Relaxed structures from a DFT study of gaseous BF2Br; name: bromodifluoroborane

They can include metastable forms and fragments. An ion may have rearranged or come apart. Learned potentials proposed many of the starting structures.

The neutral form of BF2Br (1 B, 1 Br and 2 F atoms, singlet), relaxed in ωB97X-D3(BJ):
4
pbc="F F F"
B -0.092 -0.009 -0.109
F -0.469 -1.184 -0.565
F -0.571 1.08 -0.67
Br 1.132 0.114 1.344

The cation of BF2Br (1 B, 1 Br and 2 F atoms, charge +1, doublet), relaxed in ωB97X-D3(BJ):
4
pbc="F F F"
B 0.157 0.12 0.177
F 1.343 -0.356 0.209
F -0.441 1.051 0.816
Br -1.058 -0.815 -1.201

The anion of BF2Br (1 B, 1 Br and 2 F atoms, charge -1, doublet), relaxed in ωB97X-D3(BJ):
4
pbc="F F F"
B -0.353 0.027 0.267
F -1.043 0.341 -0.886
F 0.296 1.124 0.798
Br 1.1 -1.493 -0.179
